Relaxed surfaces of Ti3O6N16B16 (P-3)

Miller indices refer to the conventional cell with roughly a = 5.0 Å, c = 18.7 Å. A slab's termination, or an adsorbate's site, needn't be the most stable one. Unless it was free, the lattice is the bulk crystal's, which may come from another functional.

A (0001) slab (16 B, 16 N, 6 O and 3 Ti atoms), relaxed in r2SCAN:
41
Lattice="5.0208 0 0 -2.5104 4.3482 0 0 0 30.0097" pbc="T T F"
N 1.255 0.725 7.349
N 3.766 0.725 7.349
N 0 2.899 7.348
N 2.51 2.899 7.349
B 0 1.449 7.35
B 2.51 1.449 7.35
B -1.255 3.623 7.35
B 1.255 3.623 7.35
B 1.254 0.725 10.793
B 3.766 0.724 10.793
N -0.001 1.449 10.789
N 2.51 1.449 10.806
B 0 2.899 10.791
B 2.511 2.9 10.793
N -1.255 3.624 10.789
N 1.256 3.623 10.789
O 0.801 1.469 14.017
O -1.639 2.921 14.017
O 0.838 4.307 14.017
Ti 2.51 1.449 14.752
Ti 0 0 15.005
Ti 0 2.899 15.258
O 1.672 0.041 15.993
O 4.149 1.428 15.993
O 1.71 2.88 15.993
N 1.255 0.725 19.221
N 3.765 0.724 19.221
B 0 1.448 19.217
B 2.51 1.449 19.219
N 0 2.899 19.204
N 2.511 2.899 19.221
B -1.256 3.624 19.217
B 1.256 3.624 19.217
B 1.255 0.725 22.659
B 3.766 0.725 22.659
N 0 1.449 22.661
N 2.51 1.449 22.661
B 0 2.899 22.66
B 2.51 2.899 22.659
N -1.255 3.623 22.661
N 1.255 3.623 22.661
